Relaxed structures from a DFT study of an adatom of H on free-standing monolayer MoS2 (2H) under 2% biaxial tension

They can include metastable forms and reference structures, such as a clean host or a free molecule. Learned potentials proposed many of the starting structures, and made any amorphous part.

A slab (HMo36S72, charge -1, net moment 2 μB), relaxed in r2SCAN+rVV10:
109
Lattice="19.4144 0 0 -9.7072 16.8134 0 0 0 19" pbc="T T F"
S 0.015 1.89 7.362
S 3.246 1.873 7.365
S 6.476 1.87 7.358
S 9.706 1.87 7.358
S 12.936 1.873 7.365
S 16.167 1.889 7.363
S -1.616 4.677 7.362
S 1.625 4.679 7.359
S 4.858 4.672 7.358
S 8.091 4.67 7.357
S 11.323 4.672 7.358
S 14.557 4.679 7.36
S -3.234 7.476 7.356
S 0.002 7.476 7.356
S 3.237 7.473 7.356
S 6.473 7.469 7.358
S 9.709 7.469 7.358
S 12.945 7.473 7.356
S -4.849 10.273 7.356
S -1.616 10.275 7.354
S 1.617 10.273 7.356
S 4.85 10.266 7.359
S 8.091 10.265 7.365
S 11.332 10.266 7.359
S -6.464 13.073 7.362
S -3.231 13.075 7.356
S -0.001 13.075 7.356
S 3.232 13.074 7.362
S 6.461 13.054 7.362
S 9.721 13.055 7.362
S -8.062 15.88 7.362
S -4.842 15.879 7.36
S -1.616 15.879 7.356
S 1.609 15.879 7.359
S 4.83 15.881 7.363
S 8.091 15.88 7.435
Mo 0.079 0.045 8.902
Mo 3.258 0.002 8.898
Mo 6.479 0.001 8.891
Mo 9.702 0.001 8.891
Mo 12.924 0.002 8.898
Mo 16.104 0.044 8.903
Mo -1.616 2.813 8.896
Mo 1.631 2.819 8.898
Mo 4.862 2.806 8.893
Mo 8.091 2.804 8.891
Mo 11.319 2.806 8.893
Mo 14.55 2.819 8.898
Mo -3.236 5.613 8.891
Mo 0.003 5.613 8.891
Mo 3.241 5.609 8.891
Mo 6.474 5.603 8.891
Mo 9.707 5.604 8.891
Mo 12.94 5.61 8.891
Mo -4.851 8.407 8.889
Mo -1.616 8.409 8.888
Mo 1.618 8.407 8.889
Mo 4.853 8.4 8.891
Mo 8.091 8.398 8.893
Mo 11.329 8.4 8.891
Mo -6.463 11.203 8.891
Mo -3.231 11.207 8.888
Mo -0.001 11.207 8.888
Mo 3.231 11.203 8.891
Mo 6.464 11.19 8.897
Mo 9.717 11.19 8.897
Mo 8.091 13.922 8.902
Mo -8.078 14.005 8.896
Mo -4.844 14.008 8.891
Mo -1.616 14.01 8.889
Mo 1.611 14.008 8.891
Mo 4.846 14.006 8.895
S 8.093 15.879 10.29
S 0.018 1.901 10.433
S 3.251 1.876 10.427
S 6.478 1.869 10.425
S 9.704 1.869 10.424
S 12.93 1.876 10.427
S 16.165 1.901 10.433
S -1.616 4.682 10.423
S 1.626 4.686 10.426
S 4.859 4.674 10.425
S 8.091 4.67 10.424
S 11.323 4.674 10.425
S 14.556 4.686 10.426
S -3.233 7.478 10.423
S 0.001 7.478 10.423
S 3.236 7.473 10.424
S 6.472 7.468 10.424
S 9.71 7.468 10.425
S 12.946 7.474 10.424
S -4.847 10.272 10.423
S -1.616 10.275 10.422
S 1.614 10.273 10.423
S 4.844 10.262 10.426
S 8.091 10.259 10.426
S 11.337 10.262 10.426
S 6.452 13.047 10.433
S 9.73 13.047 10.432
S -6.459 13.071 10.423
S -3.229 13.073 10.423
S -0.003 13.073 10.423
S 3.227 13.071 10.423
S -8.051 15.876 10.433
S -4.836 15.877 10.426
S -1.616 15.877 10.424
S 1.603 15.876 10.426
S 4.819 15.876 10.432
H 8.095 15.879 11.646

A slab (HMo36S72, charge -1), relaxed in r2SCAN+rVV10:
109
Lattice="19.4144 0 0 -9.7072 16.8134 0 0 0 19" pbc="T T F"
S 0.014 1.885 7.36
S 3.245 1.871 7.363
S 6.475 1.868 7.356
S 9.705 1.868 7.356
S 12.935 1.871 7.363
S 16.165 1.885 7.36
S -1.617 4.673 7.36
S 1.624 4.676 7.357
S 4.857 4.67 7.356
S 8.09 4.668 7.355
S 11.322 4.67 7.356
S 14.556 4.676 7.358
S -3.235 7.473 7.355
S 0.001 7.473 7.355
S 3.236 7.471 7.355
S 6.472 7.467 7.356
S 9.707 7.467 7.356
S 12.943 7.47 7.355
S -4.851 10.272 7.355
S -1.617 10.273 7.353
S 1.617 10.272 7.355
S 4.85 10.264 7.357
S 8.09 10.263 7.363
S 11.33 10.264 7.357
S -6.467 13.073 7.36
S -3.233 13.074 7.355
S -0.001 13.074 7.355
S 3.232 13.073 7.36
S 6.463 13.054 7.36
S 9.717 13.054 7.36
S -8.065 15.88 7.36
S -4.844 15.878 7.358
S -1.617 15.877 7.355
S 1.609 15.878 7.358
S 4.831 15.88 7.36
S 8.09 15.878 7.427
Mo 0.071 0.039 8.899
Mo 3.255 0 8.895
Mo 6.478 0 8.889
Mo 9.702 0 8.889
Mo 12.924 0 8.895
Mo 16.109 0.039 8.9
Mo -1.617 2.807 8.893
Mo 1.63 2.816 8.895
Mo 4.861 2.804 8.891
Mo 8.09 2.802 8.889
Mo 11.318 2.804 8.891
Mo 14.55 2.816 8.895
Mo -3.237 5.609 8.889
Mo 0.002 5.609 8.889
Mo 3.241 5.607 8.889
Mo 6.473 5.602 8.889
Mo 9.706 5.602 8.889
Mo 12.939 5.607 8.889
Mo -4.852 8.405 8.887
Mo -1.617 8.406 8.887
Mo 1.618 8.405 8.887
Mo 4.853 8.399 8.889
Mo 8.09 8.396 8.891
Mo 11.327 8.399 8.889
Mo -6.466 11.202 8.889
Mo -3.233 11.206 8.887
Mo -0.001 11.206 8.887
Mo 3.232 11.202 8.889
Mo 6.464 11.189 8.895
Mo 9.715 11.189 8.895
Mo 8.09 13.928 8.9
Mo -8.083 14.006 8.893
Mo -4.847 14.007 8.889
Mo -1.617 14.008 8.887
Mo 1.612 14.007 8.889
Mo 4.848 14.006 8.893
S 8.09 15.878 10.292
S 0.016 1.897 10.43
S 3.25 1.874 10.424
S 6.477 1.868 10.423
S 9.703 1.868 10.422
S 12.93 1.874 10.424
S 16.164 1.897 10.43
S -1.617 4.677 10.42
S 1.625 4.683 10.424
S 4.858 4.672 10.422
S 8.09 4.668 10.422
S 11.322 4.672 10.423
S 14.555 4.683 10.424
S -3.235 7.475 10.421
S 0 7.475 10.42
S 3.235 7.471 10.422
S 6.471 7.466 10.422
S 9.709 7.466 10.422
S 12.945 7.471 10.422
S -4.849 10.271 10.42
S -1.617 10.273 10.42
S 1.614 10.271 10.42
S 4.845 10.26 10.424
S 8.09 10.257 10.424
S 11.335 10.26 10.424
S 6.453 13.047 10.43
S 9.727 13.047 10.43
S -6.463 13.07 10.42
S -3.232 13.072 10.42
S -0.003 13.072 10.421
S 3.229 13.071 10.42
S -8.055 15.876 10.43
S -4.838 15.875 10.424
S -1.617 15.876 10.422
S 1.603 15.875 10.424
S 4.82 15.876 10.43
H 8.091 15.879 11.647

A slab (HMo36S72, charge -2, net moment 1 μB), relaxed in r2SCAN+rVV10:
109
Lattice="19.4144 0 0 -9.7072 16.8134 0 0 0 19" pbc="T T F"
S 0.006 1.915 7.723
S 12.938 1.868 7.743
S 16.174 1.871 7.737
S -1.617 4.686 7.742
S 14.559 4.676 7.743
S 4.841 15.871 7.742
S 8.053 15.851 7.723
S 3.245 1.842 7.81
S 6.468 1.868 7.779
S 9.703 1.869 7.757
S 1.631 4.667 7.769
S 4.857 4.661 7.779
S 8.088 4.67 7.766
S 11.322 4.673 7.753
S -3.234 7.478 7.75
S 0.007 7.474 7.755
S 3.243 7.469 7.767
S 6.475 7.471 7.77
S 9.708 7.474 7.766
S 12.941 7.476 7.757
S -4.853 10.277 7.765
S -1.616 10.277 7.758
S 1.623 10.272 7.759
S 4.861 10.271 7.767
S 8.099 10.278 7.779
S 11.324 10.278 7.779
S -6.48 13.085 7.809
S -3.242 13.081 7.777
S 0 13.075 7.758
S 3.239 13.071 7.756
S 6.481 13.068 7.769
S 9.734 13.083 7.81
S -4.864 15.884 7.809
S -1.619 15.878 7.765
S 1.615 15.876 7.75
S -8.081 15.875 7.882
Mo 19.333 0.048 9.203
Mo 6.49 0.002 9.312
Mo 9.714 -0.001 9.288
Mo 12.941 0 9.277
Mo -1.622 2.818 9.266
Mo 1.623 2.806 9.309
Mo 4.861 2.801 9.323
Mo 8.095 2.803 9.299
Mo 11.327 2.802 9.282
Mo 14.558 2.804 9.27
Mo -3.236 5.607 9.276
Mo 0.002 5.607 9.286
Mo 3.239 5.606 9.303
Mo 6.476 5.604 9.302
Mo 9.71 5.603 9.293
Mo 12.945 5.604 9.282
Mo -4.849 8.402 9.288
Mo -1.614 8.405 9.285
Mo 1.621 8.406 9.292
Mo 4.857 8.405 9.3
Mo 8.092 8.404 9.302
Mo 11.328 8.402 9.299
Mo -3.229 11.205 9.297
Mo 0.005 11.207 9.289
Mo 3.239 11.207 9.292
Mo 6.472 11.206 9.303
Mo 9.712 11.203 9.323
Mo 12.95 11.192 9.312
Mo -4.843 14.006 9.329
Mo -1.611 14.008 9.297
Mo 1.621 14.009 9.285
Mo 4.853 14.009 9.286
Mo 8.089 14.005 9.309
Mo 6.456 16.809 9.266
Mo 3.269 0.006 9.386
Mo 11.337 13.98 9.386
S -0.016 1.876 10.802
S 6.491 1.873 10.844
S 9.719 1.867 10.82
S 12.948 1.869 10.807
S 16.176 1.87 10.793
S -1.624 4.674 10.809
S 1.614 4.68 10.83
S 4.859 4.68 10.84
S 8.098 4.671 10.829
S 11.332 4.667 10.816
S 14.563 4.667 10.807
S -3.231 7.467 10.814
S 0 7.472 10.819
S 3.236 7.476 10.83
S 6.474 7.472 10.833
S 9.712 7.466 10.829
S 12.95 7.463 10.82
S -4.838 10.256 10.83
S -1.609 10.268 10.821
S 1.62 10.274 10.822
S 4.851 10.274 10.83
S 8.084 10.266 10.84
S 11.332 10.256 10.844
S -3.214 13.065 10.839
S 0.01 13.073 10.821
S 3.237 13.078 10.819
S 6.462 13.076 10.83
S -1.593 15.876 10.83
S 1.626 15.879 10.814
S 4.848 15.884 10.81
S 8.075 15.89 10.802
S 3.24 1.898 10.868
S -6.432 13.019 10.868
S 9.684 13.059 10.868
S -4.784 15.875 10.869
S -7.772 15.697 11.183
H -8.95 16.376 11.277

A slab (HMo36S72, charge -2, net moment 1 μB), relaxed in r2SCAN+rVV10:
109
Lattice="19.4144 0 0 -9.7072 16.8134 0 0 0 19" pbc="T T F"
S 3.235 1.913 7.369
S 6.482 1.873 7.395
S 9.717 1.868 7.414
S 12.952 1.867 7.431
S 16.191 1.864 7.447
S -1.612 4.656 7.449
S 1.614 4.671 7.427
S 4.855 4.687 7.405
S 8.095 4.678 7.414
S 11.334 4.675 7.427
S 14.568 4.67 7.439
S -3.234 7.473 7.442
S -0.003 7.471 7.437
S 3.232 7.476 7.424
S 6.473 7.479 7.422
S 9.711 7.481 7.431
S 12.946 7.478 7.439
S -4.863 10.287 7.449
S -1.62 10.271 7.436
S 1.617 10.273 7.429
S 4.852 10.277 7.429
S 8.089 10.277 7.435
S 11.328 10.287 7.447
S -3.235 13.071 7.426
S 0.003 13.071 7.424
S 3.237 13.073 7.429
S 6.474 13.077 7.44
S -4.812 15.855 7.368
S -1.601 15.871 7.406
S 1.625 15.876 7.422
S 4.856 15.877 7.435
S 0.002 1.84 7.469
S -6.495 13.093 7.47
S 9.714 13.089 7.472
S -8.113 15.865 7.488
S 8.103 15.878 7.471
Mo 3.292 0.028 8.82
Mo 4.857 2.811 8.923
Mo 8.092 2.803 8.937
Mo 6.471 5.607 8.948
Mo -3.225 16.81 8.923
Mo 0.003 16.811 8.948
Mo 1.636 2.804 8.959
Mo 11.327 2.803 8.956
Mo 14.565 2.801 8.972
Mo 17.8 2.791 8.99
Mo -3.232 5.603 8.975
Mo 0.008 5.605 8.971
Mo 3.238 5.607 8.952
Mo 9.709 5.606 8.956
Mo 12.946 5.606 8.967
Mo -4.853 8.411 8.975
Mo -1.615 8.407 8.972
Mo 1.618 8.407 8.964
Mo 4.853 8.406 8.958
Mo 8.086 8.405 8.962
Mo 11.326 8.411 8.972
Mo -3.23 11.215 8.97
Mo 0.001 11.207 8.964
Mo 3.234 11.207 8.962
Mo 6.466 11.205 8.969
Mo 9.698 11.199 8.98
Mo 12.936 11.217 8.99
Mo -4.839 14.026 8.958
Mo -1.613 14.01 8.952
Mo 1.618 14.01 8.958
Mo 4.848 14.007 8.969
Mo 8.073 14.001 8.992
Mo 3.233 16.81 8.962
Mo 6.459 16.809 8.98
Mo 9.699 16.787 9.049
Mo 11.298 14.019 9.05
S 3.252 1.823 10.447
S -4.882 15.914 10.449
S 0.019 1.888 10.525
S 6.468 1.866 10.456
S 9.7 1.868 10.479
S 12.937 1.866 10.495
S 16.173 1.865 10.515
S -1.611 4.671 10.509
S 1.635 4.667 10.493
S 4.855 4.662 10.478
S 8.086 4.664 10.479
S 11.323 4.669 10.492
S 14.56 4.671 10.503
S -3.233 7.474 10.506
S 0.005 7.474 10.503
S 3.238 7.468 10.491
S 6.469 7.466 10.49
S 9.703 7.469 10.495
S 12.943 7.471 10.504
S -4.849 10.281 10.509
S -1.613 10.277 10.503
S 1.619 10.274 10.497
S 4.846 10.269 10.496
S 8.075 10.261 10.506
S 11.321 10.271 10.516
S 9.674 13.045 10.534
S -6.443 13.084 10.524
S -3.228 13.092 10.493
S -0.002 13.08 10.491
S 3.227 13.072 10.496
S 6.452 13.065 10.513
S -1.623 15.883 10.478
S 1.611 15.879 10.49
S 4.835 15.874 10.506
S 8.045 15.866 10.533
S -8.267 15.777 10.778
H 10.179 15.22 11.632

A slab (HMo36S72, charge +1), relaxed in HSE06:
109
Lattice="19.28 0 0 -9.64 16.697 0 0 0 19" pbc="T T F"
S 6.421 1.852 7.349
S 9.631 1.851 7.341
S 12.841 1.851 7.341
S 16.05 1.852 7.349
S -1.622 4.636 7.343
S 1.596 4.628 7.348
S 4.814 4.635 7.343
S 8.025 4.632 7.341
S 11.236 4.632 7.34
S 14.446 4.632 7.341
S -3.225 7.414 7.34
S -0.012 7.414 7.34
S 3.203 7.413 7.34
S 6.417 7.414 7.34
S 9.63 7.412 7.341
S 12.842 7.412 7.341
S -4.83 10.191 7.343
S -1.619 10.197 7.34
S 1.596 10.197 7.339
S 4.81 10.197 7.34
S 8.022 10.191 7.343
S 11.236 10.191 7.349
S -3.227 12.982 7.348
S -0.012 12.981 7.34
S 3.203 12.981 7.34
S 6.419 12.982 7.347
S -1.612 15.765 7.343
S 1.596 15.764 7.34
S 4.803 15.765 7.343
S -0.024 1.857 7.351
S 3.215 1.857 7.351
S -6.437 12.965 7.351
S 9.629 12.965 7.351
S -8.045 15.763 7.413
S -4.818 15.77 7.351
S 8.009 15.77 7.351
Mo 3.254 0.024 8.894
Mo 19.217 0.024 8.894
Mo 1.596 2.775 8.88
Mo 4.816 2.788 8.879
Mo 8.028 2.78 8.873
Mo 11.236 2.778 8.87
Mo 14.443 2.78 8.873
Mo 17.655 2.789 8.88
Mo -0.014 5.561 8.872
Mo 3.205 5.561 8.872
Mo 6.42 5.561 8.87
Mo 9.63 5.559 8.87
Mo 12.842 5.559 8.87
Mo 16.052 5.561 8.871
Mo -1.618 8.342 8.869
Mo 1.596 8.342 8.868
Mo 4.81 8.342 8.869
Mo 8.023 8.338 8.871
Mo 11.236 8.335 8.873
Mo 14.449 8.338 8.871
Mo -3.224 11.122 8.872
Mo -0.011 11.125 8.868
Mo 3.203 11.125 8.868
Mo 6.416 11.122 8.871
Mo 9.622 11.112 8.879
Mo 12.849 11.113 8.88
Mo 11.236 13.847 8.894
Mo -4.833 13.909 8.88
Mo -1.615 13.91 8.872
Mo 1.596 13.908 8.869
Mo 4.806 13.91 8.871
Mo 8.024 13.909 8.879
Mo -3.21 16.691 8.88
Mo -0.007 16.693 8.871
Mo 3.199 16.693 8.87
Mo 6.402 16.691 8.879
S -8.045 15.763 10.309
S -0.028 1.878 10.415
S 3.219 1.878 10.415
S 6.429 1.857 10.405
S 9.634 1.851 10.4
S 12.838 1.851 10.4
S 16.042 1.857 10.405
S -1.624 4.645 10.404
S 1.596 4.637 10.401
S 4.816 4.645 10.403
S 8.027 4.635 10.4
S 11.236 4.632 10.399
S 14.445 4.635 10.401
S -3.224 7.415 10.399
S -0.011 7.417 10.398
S 3.203 7.417 10.398
S 6.416 7.414 10.399
S 9.629 7.409 10.401
S 12.843 7.409 10.401
S -4.823 10.185 10.404
S -1.615 10.196 10.398
S 1.596 10.197 10.396
S 4.807 10.196 10.398
S 8.014 10.185 10.403
S 11.236 10.182 10.405
S -6.421 12.951 10.415
S -3.219 12.977 10.401
S -0.009 12.979 10.398
S 3.2 12.979 10.398
S 6.411 12.977 10.4
S 9.612 12.951 10.415
S -4.798 15.763 10.415
S -1.603 15.762 10.404
S 1.596 15.763 10.399
S 4.794 15.762 10.403
S 7.989 15.763 10.415
H -8.04 15.766 11.661

A slab (HMo36S72, net moment 1 μB), relaxed in HSE06:
109
Lattice="19.28 0 0 -9.64 16.697 0 0 0 19" pbc="T T F"
S -0.009 1.837 7.449
S 3.208 1.895 7.376
S 6.43 1.857 7.389
S 9.643 1.854 7.395
S 12.855 1.855 7.406
S 16.068 1.855 7.423
S -1.61 4.632 7.424
S 1.596 4.635 7.418
S 8.034 4.642 7.395
S 11.248 4.639 7.403
S 14.46 4.637 7.414
S 4.817 4.652 7.393
S -3.217 7.419 7.417
S -0.006 7.418 7.414
S 3.206 7.421 7.405
S 6.424 7.424 7.399
S 9.641 7.422 7.406
S 12.852 7.421 7.414
S -4.827 10.204 7.424
S -1.613 10.2 7.414
S 1.601 10.2 7.407
S 4.816 10.203 7.404
S 8.031 10.203 7.41
S 11.247 10.205 7.423
S -6.447 12.988 7.449
S -3.221 12.978 7.417
S -0.003 12.98 7.405
S 3.211 12.983 7.404
S 6.426 12.986 7.413
S 9.645 12.988 7.44
S -4.788 15.744 7.376
S -1.596 15.76 7.393
S 1.608 15.765 7.399
S 4.818 15.768 7.41
S 8.037 15.773 7.44
S -8.044 15.763 7.492
Mo 3.279 0.038 8.861
Mo 4.823 2.797 8.915
Mo 8.035 2.783 8.918
Mo 11.244 2.781 8.928
Mo 14.454 2.782 8.942
Mo -0.004 5.568 8.947
Mo 3.212 5.568 8.933
Mo 6.425 5.568 8.924
Mo 9.637 5.564 8.928
Mo 12.85 5.563 8.938
Mo 16.062 5.564 8.946
Mo -1.609 8.347 8.944
Mo 1.603 8.348 8.937
Mo 4.816 8.347 8.93
Mo 8.028 8.344 8.932
Mo 11.243 8.344 8.942
Mo 14.457 8.345 8.946
Mo -3.214 11.127 8.947
Mo -0.002 11.129 8.937
Mo 3.209 11.129 8.932
Mo 6.42 11.127 8.936
Mo -1.605 13.912 8.933
Mo 1.604 13.911 8.93
Mo 4.813 13.91 8.936
Mo -3.2 16.692 8.915
Mo 0.002 16.695 8.924
Mo 3.207 16.695 8.932
Mo 16.05 -0.001 8.95
Mo 1.6 2.786 8.953
Mo 17.666 2.782 8.961
Mo 9.631 11.118 8.95
Mo 12.85 11.125 8.961
Mo -4.821 13.907 8.953
Mo 8.019 13.906 8.955
Mo 11.228 13.89 9.005
Mo 9.61 16.693 9.006
S 3.231 1.853 10.444
S 6.428 1.856 10.439
S -4.814 15.785 10.444
S -0.004 1.878 10.497
S 9.635 1.854 10.451
S 12.842 1.852 10.462
S 16.049 1.856 10.48
S -1.612 4.645 10.479
S 1.61 4.646 10.472
S 4.824 4.639 10.454
S 8.03 4.634 10.451
S 11.239 4.634 10.459
S 14.452 4.637 10.47
S -3.216 7.419 10.474
S 0 7.424 10.472
S 3.213 7.42 10.462
S 6.422 7.416 10.457
S 9.632 7.413 10.462
S 12.848 7.414 10.47
S -4.817 10.195 10.479
S -1.604 10.202 10.472
S 1.605 10.203 10.464
S 4.813 10.199 10.461
S 8.018 10.189 10.467
S 11.239 10.188 10.48
S 9.606 12.948 10.492
S -6.409 12.972 10.497
S -3.205 12.986 10.471
S 0 12.987 10.462
S 3.205 12.983 10.461
S 6.407 12.975 10.472
S -1.604 15.772 10.454
S 1.6 15.767 10.457
S 4.799 15.763 10.467
S 7.983 15.759 10.492
S -8.172 15.689 10.662
H 10.262 15.2 11.624

A slab (HMo36S72, charge -1), relaxed in HSE06:
109
Lattice="19.28 0 0 -9.64 16.697 0 0 0 19" pbc="T T F"
S 3.21 1.918 7.369
S 6.439 1.862 7.397
S 9.653 1.856 7.417
S 12.864 1.856 7.435
S 1.601 4.645 7.433
S 8.04 4.649 7.417
S 11.256 4.643 7.432
S 14.468 4.639 7.445
S 4.823 4.661 7.408
S -3.212 7.422 7.448
S -0.002 7.421 7.442
S 3.21 7.429 7.428
S 6.428 7.43 7.425
S 9.646 7.43 7.435
S 12.858 7.428 7.445
S -1.607 10.201 7.442
S 1.606 10.203 7.434
S 4.819 10.207 7.432
S 8.034 10.209 7.44
S -3.21 12.977 7.432
S 0.006 12.979 7.428
S 3.216 12.984 7.432
S 6.428 12.987 7.444
S -4.767 15.734 7.368
S -1.585 15.76 7.408
S 1.616 15.766 7.425
S 4.825 15.767 7.44
S 0.001 1.826 7.482
S 16.079 1.853 7.454
S -1.601 4.627 7.456
S -4.827 10.214 7.456
S 11.251 10.215 7.454
S -6.451 13.002 7.482
S 9.648 12.999 7.48
S -8.061 15.753 7.495
S 8.048 15.77 7.48
Mo 3.277 0.035 8.8
Mo 9.646 -0.001 8.945
Mo 4.826 2.798 8.917
Mo 8.04 2.786 8.933
Mo 6.428 5.572 8.945
Mo -3.197 16.694 8.917
Mo -1.604 2.777 8.992
Mo 1.622 2.793 8.959
Mo 11.251 2.784 8.954
Mo 14.463 2.782 8.972
Mo -3.209 5.566 8.976
Mo 0.006 5.57 8.972
Mo 3.217 5.574 8.95
Mo 9.643 5.569 8.954
Mo 12.857 5.568 8.967
Mo 8.03 8.348 8.961
Mo -4.817 8.352 8.976
Mo -1.603 8.35 8.973
Mo 1.608 8.351 8.963
Mo 4.819 8.351 8.957
Mo 11.248 8.352 8.972
Mo -6.431 11.137 8.992
Mo -3.206 11.135 8.971
Mo 0.004 11.131 8.963
Mo 3.212 11.13 8.961
Mo 6.42 11.129 8.968
Mo 9.632 11.121 8.981
Mo -4.802 13.922 8.959
Mo -1.598 13.913 8.95
Mo 1.608 13.912 8.956
Mo 4.814 13.91 8.968
Mo 8.014 13.903 8.992
Mo 3.212 16.694 8.961
Mo 6.414 16.695 8.981
Mo 11.218 13.918 9.055
Mo 9.628 16.67 9.055
S 3.234 1.811 10.433
S 6.424 1.853 10.442
S -4.847 15.809 10.434
S 0.023 1.879 10.52
S 9.635 1.856 10.471
S 12.847 1.854 10.489
S 16.06 1.854 10.511
S -1.6 4.643 10.505
S 1.624 4.641 10.488
S 4.824 4.632 10.468
S 8.031 4.633 10.471
S 11.243 4.636 10.485
S 14.46 4.639 10.499
S -3.209 7.423 10.502
S 0.007 7.425 10.498
S 3.218 7.42 10.485
S 6.423 7.416 10.482
S 9.636 7.417 10.489
S 12.854 7.42 10.499
S -4.812 10.208 10.505
S -1.6 10.208 10.498
S 1.609 10.205 10.491
S 4.814 10.199 10.49
S 8.019 10.191 10.498
S 11.242 10.198 10.511
S -6.394 12.994 10.519
S -3.201 13 10.488
S 0.002 12.99 10.485
S 3.206 12.983 10.49
S 6.404 12.973 10.506
S 9.603 12.95 10.528
S -1.61 15.776 10.468
S 1.601 15.769 10.482
S 4.802 15.763 10.498
S 7.983 15.756 10.528
S -8.224 15.659 10.789
H 10.097 15.108 11.632

A slab (HMo36S72, charge +1), relaxed in rev-vdW-DF2:
109
Lattice="19.4005 0 0 -9.7003 16.8013 0 0 0 19" pbc="T T F"
S -0.013 1.875 7.325
S 3.246 1.875 7.325
S 6.473 1.87 7.324
S 9.702 1.869 7.317
S 12.931 1.869 7.317
S 16.16 1.871 7.324
S -1.622 4.67 7.319
S 1.617 4.663 7.323
S 4.855 4.67 7.318
S 8.087 4.667 7.316
S 11.317 4.667 7.315
S 14.547 4.668 7.316
S -3.235 7.466 7.316
S -0.001 7.466 7.316
S 3.234 7.466 7.316
S 6.468 7.466 7.315
S 9.701 7.464 7.316
S 12.933 7.464 7.316
S -4.85 10.262 7.319
S -1.619 10.268 7.316
S 1.616 10.268 7.315
S 4.852 10.268 7.316
S 8.083 10.261 7.318
S 11.317 10.26 7.324
S -6.466 13.053 7.325
S -3.236 13.07 7.323
S -0.001 13.069 7.317
S 3.234 13.069 7.316
S 6.47 13.07 7.323
S 9.699 13.053 7.325
S -4.837 15.875 7.326
S -1.612 15.871 7.32
S 1.616 15.87 7.316
S 4.844 15.871 7.319
S 8.07 15.875 7.325
S -8.084 15.868 7.387
Mo 3.287 0.031 8.888
Mo 6.481 0.002 8.875
Mo 9.704 0.003 8.866
Mo 12.93 0.003 8.866
Mo 16.153 0.002 8.874
Mo 19.346 0.031 8.887
Mo 1.617 2.798 8.874
Mo 4.859 2.811 8.874
Mo 8.09 2.804 8.868
Mo 11.317 2.802 8.865
Mo 14.544 2.804 8.868
Mo 17.775 2.811 8.874
Mo -0.003 5.601 8.867
Mo 3.237 5.601 8.867
Mo 6.471 5.602 8.865
Mo 9.702 5.6 8.865
Mo 12.932 5.6 8.865
Mo 16.162 5.602 8.866
Mo -1.618 8.4 8.864
Mo 1.617 8.4 8.863
Mo 4.851 8.4 8.863
Mo 8.084 8.396 8.865
Mo 11.317 8.393 8.867
Mo 14.549 8.396 8.866
Mo -3.235 11.198 8.867
Mo -0.001 11.201 8.864
Mo 3.234 11.201 8.863
Mo 6.468 11.198 8.866
Mo 9.695 11.188 8.874
Mo 12.939 11.188 8.874
Mo 11.316 13.939 8.888
Mo -4.852 14.002 8.874
Mo -1.615 14.004 8.867
Mo 1.617 14.002 8.865
Mo 4.848 14.003 8.867
Mo 8.085 14.002 8.873
S -8.085 15.868 10.315
S -0.017 1.895 10.429
S 3.25 1.896 10.429
S 6.481 1.875 10.42
S 9.705 1.869 10.416
S 12.929 1.869 10.416
S 16.153 1.875 10.42
S -1.624 4.68 10.418
S 1.617 4.672 10.415
S 4.857 4.68 10.418
S 8.088 4.67 10.415
S 11.317 4.667 10.414
S 14.546 4.67 10.415
S -3.234 7.467 10.414
S 0 7.469 10.413
S 3.234 7.469 10.412
S 6.467 7.467 10.413
S 9.7 7.462 10.415
S 12.934 7.462 10.415
S -4.844 10.255 10.418
S -1.616 10.266 10.413
S 1.617 10.267 10.411
S 4.849 10.266 10.412
S 8.076 10.255 10.417
S 11.317 10.251 10.419
S -6.451 13.039 10.429
S 9.684 13.039 10.429
S -3.23 13.065 10.416
S 0.002 13.067 10.413
S 3.232 13.067 10.413
S 6.463 13.065 10.415
S -4.818 15.868 10.429
S -1.603 15.868 10.419
S 1.617 15.868 10.414
S 4.836 15.868 10.418
S 8.05 15.868 10.429
H -8.086 15.868 11.685
